Relaxed surfaces of Tm4NiTl (F-43m)

Miller indices refer to the conventional cell with roughly a = 13.3 Å. A slab's termination, or an adsorbate's site, needn't be the most stable one. Unless it was free, the lattice is the bulk crystal's, which may come from another functional.

A (111) slab (8 Ni, 8 Tl and 32 Tm atoms), relaxed in r2SCAN with the first 20 atoms held:
48
Lattice="9.4082 0 0 -4.7041 8.1477 0 0 0 29.0349" pbc="T T F"
Tm 0 3.401 11.761
Tm -1.759 6.447 11.761
Tm 1.759 6.447 11.761
Tl 1.622 0.937 13.504
Tl 7.786 0.937 13.504
Tl 4.704 6.275 13.504
Ni 0 5.432 13.614
Tm 4.704 0.655 13.703
Tm 2.919 3.747 13.703
Tm 6.489 3.747 13.703
Tm 0 3.297 15.332
Tm -1.848 6.499 15.332
Tm 1.848 6.499 15.332
Tl 0 0 16.153
Tm 2.945 1.7 16.571
Tm 6.463 1.7 16.571
Tm 4.704 4.747 16.571
Ni -2.019 4.266 16.911
Ni 2.019 4.266 16.911
Ni 0 7.763 16.911
Tm 1.803 1.041 7.742
Tm 7.605 1.041 7.742
Tm 4.704 6.065 7.742
Tl 4.704 2.716 8.244
Tm -1.796 4.395 8.937
Tm 1.796 4.395 8.937
Tm 0 7.506 8.937
Ni 0 2.307 9.254
Ni -2.706 6.994 9.254
Ni 2.706 6.994 9.254
Tm 0 0 10.68
Tm 2.946 1.701 10.751
Tm 6.463 1.701 10.751
Tm 4.704 4.746 10.751
Tm 0 5.432 18.301
Tm 0 2.039 18.609
Tm -2.938 7.128 18.609
Tm 2.938 7.128 18.609
Tm 4.704 0.67 19.364
Tm 2.932 3.739 19.364
Tm 6.476 3.739 19.364
Ni 4.704 2.716 21.098
Tl 0 3.593 21.27
Tl -1.593 6.351 21.27
Tl 1.593 6.351 21.27
Tm 2.089 1.206 21.386
Tm 7.319 1.206 21.386
Tm 4.704 5.735 21.386

A (331) slab (16 Ni, 16 Tl and 64 Tm atoms), relaxed in r2SCAN with the first 39 atoms held:
96
Lattice="9.4082 0 0 4.7041 20.5047 0 0 0 27.4045" pbc="T T F"
Tl 3.082 4.354 11.65
Tl 6.326 4.354 11.65
Tm 9.408 4.018 11.729
Tm 9.408 12.102 11.723
Tm 7.649 16.864 11.727
Tm 11.167 16.864 11.727
Tm 2.945 10.116 12.099
Tm 6.463 10.116 12.099
Tm 1.848 1.272 12.376
Tm 7.56 1.272 12.376
Tm 6.489 13.62 12.465
Tm 12.327 13.62 12.465
Tm 1.785 6.885 12.887
Tm 7.623 6.885 12.887
Tm 9.408 19.688 12.868
Ni 6.723 19.115 13.003
Ni 12.094 19.115 13.003
Ni 4.704 8.481 13.436
Tl 9.408 9.303 13.65
Tm 4.704 16.487 13.623
Tl 4.704 2.493 13.755
Tm 9.408 14.846 14.01
Tm 4.704 5.858 14.229
Ni 9.408 1.853 14.313
Tl 7.786 11.908 14.702
Tl 11.03 11.908 14.702
Tm 1.759 3.913 14.779
Tm 7.649 3.913 14.779
Tm 4.704 11.572 14.781
Tm 4.704 19.657 14.775
Tm 7.649 17.671 15.151
Tm 11.167 17.671 15.151
Tm 2.856 8.827 15.429
Tm 6.553 8.827 15.429
Tm 2.919 0.67 15.517
Tm 6.489 0.67 15.517
Tm 9.408 6.738 15.921
Tm 6.489 14.439 15.94
Tm 12.327 14.439 15.94
Tl 9.408 8.237 7.615
Tm 4.704 19.928 8.087
Tm 9.408 11.363 8.298
Ni 4.704 7.092 8.511
Tm 9.408 17.023 8.645
Tl 6.311 17.229 8.608
Tl 12.505 17.229 8.608
Tm 2.899 9.334 8.74
Tm 6.509 9.334 8.74
Tm 4.704 4.501 8.781
Tm 1.787 2.575 9.198
Tm 7.621 2.575 9.198
Tm 1.815 6.183 9.266
Tm 7.593 6.183 9.266
Tm 7.566 14.302 9.386
Tm 11.251 14.302 9.386
Tm 4.704 12.141 9.857
Tm 7.596 19.775 9.894
Tm 11.221 19.775 9.894
Ni 7.374 11.618 10.008
Ni 11.442 11.618 10.008
Ni 9.408 0.94 10.233
Tl 4.704 1.706 10.417
Tm 9.408 8.848 10.506
Tl 4.704 15.386 10.646
Tm 4.704 7.279 10.994
Ni 9.408 14.8 11.241
Tm 4.704 18.793 11.227
Ni 2.597 6.211 16.174
Ni 6.811 6.211 16.174
Ni 9.408 16.087 16.528
Tm 4.704 3.322 16.818
Tl 4.704 16.883 16.822
Tm 9.408 1.811 16.992
Tl 9.408 10.024 17.066
Tm 9.408 13.385 17.064
Ni 4.704 9.393 17.422
Tm 4.704 6.592 17.599
Tm 9.408 19.276 17.74
Tm 2.888 11.439 17.836
Tm 6.52 11.439 17.836
Tl 6.309 19.41 17.867
Tl 12.507 19.41 17.867
Tm 1.754 4.612 18.174
Tm 7.654 4.612 18.174
Tm 1.962 8.091 18.448
Tm 7.446 8.091 18.448
Tm 7.557 16.413 18.417
Tm 11.259 16.413 18.417
Ni 7.281 13.841 18.637
Ni 11.535 13.841 18.637
Tm 4.704 14.298 19.042
Tm 2.668 1.568 19.061
Tm 6.741 1.568 19.061
Ni 9.408 2.801 19.291
Tl 4.704 4.065 19.671
Tm 9.408 13.716 20.199

A (311) slab (12 Ni, 12 Tl and 48 Tm atoms), relaxed in r2SCAN with the first 27 atoms held:
72
Lattice="9.4082 0 0 -4.7041 15.6017 0 0 0 27.9568" pbc="T T F"
Tl 0 15.064 11.662
Ni 4.704 14.384 12.173
Tm 4.704 8.206 12.283
Tm 1.759 4.082 12.572
Tm 7.649 4.082 12.572
Tl 4.704 2.396 13.045
Tm 1.848 0.557 13.142
Tm 7.56 0.557 13.142
Tm -1.785 12.962 13.08
Tm 1.785 12.962 13.08
Ni 0 2.435 13.894
Tm 4.704 5.332 14.047
Tm -1.759 7.264 14.072
Tm 1.759 7.264 14.072
Tl -3.082 10.417 14.29
Tl 3.082 10.417 14.29
Tm 0 10.27 14.602
Tm 4.704 13.372 14.719
Tm 0 15.244 15.083
Tm 2.919 2.64 15.569
Tm 6.489 2.64 15.569
Tm 0 4.613 15.572
Ni -2.685 14.993 15.616
Ni 2.685 14.993 15.616
Tl 4.704 7.972 15.673
Ni 0 7.293 16.184
Tm 0 1.115 16.295
Tl 0 6.74 7.893
Ni 4.704 5.575 8.376
Tm -2.925 11.07 8.708
Tm 2.925 11.07 8.708
Tl 0 9.601 8.802
Tm 1.875 4.468 8.995
Tm 7.533 4.468 8.995
Tm 2.972 7.549 9.157
Tm 6.436 7.549 9.157
Ni 4.704 9.577 9.894
Tm 0 12.304 10.161
Tm -2.919 14.421 10.188
Tm 2.919 14.421 10.188
Tl 3.077 1.877 10.25
Tl 6.331 1.877 10.25
Tm 0 1.857 10.626
Tm 4.704 4.819 10.768
Tm 0 6.653 11.09
Tm -1.765 9.673 11.531
Tm 1.765 9.673 11.531
Ni 2.693 6.513 11.611
Ni 6.715 6.513 11.611
Tm 4.704 11.718 11.593
Tm -1.804 12.615 16.595
Tm 1.804 12.615 16.595
Tm 2.893 5.83 17.109
Tm 6.516 5.83 17.109
Tm -1.904 9.08 17.075
Tm 1.904 9.08 17.075
Tl 4.704 10.93 17.115
Ni 0 10.97 17.849
Tm 2.928 0.218 17.967
Tm 6.481 0.218 17.967
Tm 4.704 13.797 18.203
Tl 1.549 3.268 18.355
Tl 7.859 3.268 18.355
Tm 4.704 3.343 18.575
Tm 0 6.314 18.678
Tm 4.704 8.002 19.021
Ni -2.148 8.138 19.404
Ni 2.148 8.138 19.404
Tm 0 13.004 19.449
Tm -2.874 11 19.62
Tm 2.874 11 19.62
Tm 0 9.513 20

A (110) slab (12 Ni, 12 Tl and 48 Tm atoms), relaxed in r2SCAN with the first 24 atoms held:
72
Lattice="9.4082 0 0 0 13.3052 0 0 0 27.7902" pbc="T T F"
Tl 4.704 2.179 12.354
Tm 1.785 6.653 12.517
Tm 7.623 6.653 12.517
Tm 2.945 9.979 12.491
Tm 6.463 9.979 12.491
Tm 0 11.998 12.58
Ni 0 1.428 12.751
Ni 4.704 8.08 13.417
Tm 4.704 5.346 13.588
Tm 2.919 0 13.651
Tm 6.489 0 13.651
Tm 1.759 3.326 13.677
Tm 7.649 3.326 13.677
Tl 0 8.832 13.814
Tm 0 0.839 15.436
Tm 4.704 2.525 15.436
Ni 2.685 5.225 15.436
Ni 6.723 5.225 15.436
Tm 0 5.814 15.436
Tm 2.856 7.96 15.436
Tm 6.553 7.96 15.436
Tm 4.704 10.781 15.436
Tl 1.622 11.126 15.436
Tl 7.786 11.126 15.436
Tl 0 9.248 7.673
Tm 2.719 13.223 7.924
Tm 6.69 13.223 7.924
Tm 1.773 3.292 7.962
Tm 7.635 3.292 7.962
Tm 4.704 5.207 7.968
Ni 4.704 7.753 8.271
Ni 0 1.515 8.693
Tl 4.704 2.081 8.83
Tm 1.825 6.767 8.765
Tm 7.584 6.767 8.765
Tm 2.929 9.926 9.032
Tm 6.479 9.926 9.032
Tm 0 12.007 9.179
Ni 2.099 11.933 10.642
Ni 7.309 11.933 10.642
Tm 4.704 12.499 10.648
Tm 1.855 1.382 10.743
Tm 7.553 1.382 10.743
Tm 0 4.219 10.725
Tl 3.069 4.472 10.709
Tl 6.339 4.472 10.709
Tm 4.704 7.411 10.748
Tm 0 9.021 10.675
Tm 1.777 3.305 17.178
Tm 7.631 3.305 17.178
Tl 0 8.834 17.188
Tm 4.704 5.351 17.294
Tm 2.984 13.244 17.281
Tm 6.425 13.244 17.281
Ni 4.704 8.04 17.552
Tm 0 12.173 18.161
Tm 2.901 9.924 18.29
Tm 6.507 9.924 18.29
Ni 0 1.623 18.353
Tm 1.793 6.623 18.391
Tm 7.615 6.623 18.391
Tl 4.704 2.124 18.638
Ni 2.079 11.916 19.733
Ni 7.329 11.916 19.733
Tm 0 4.096 20.04
Tm 1.909 1.271 20.13
Tm 7.499 1.271 20.13
Tm 4.704 7.311 20.051
Tl 3.127 4.387 20.184
Tl 6.281 4.387 20.184
Tm 4.704 12.168 20.173
Tm 0 9.772 20.284
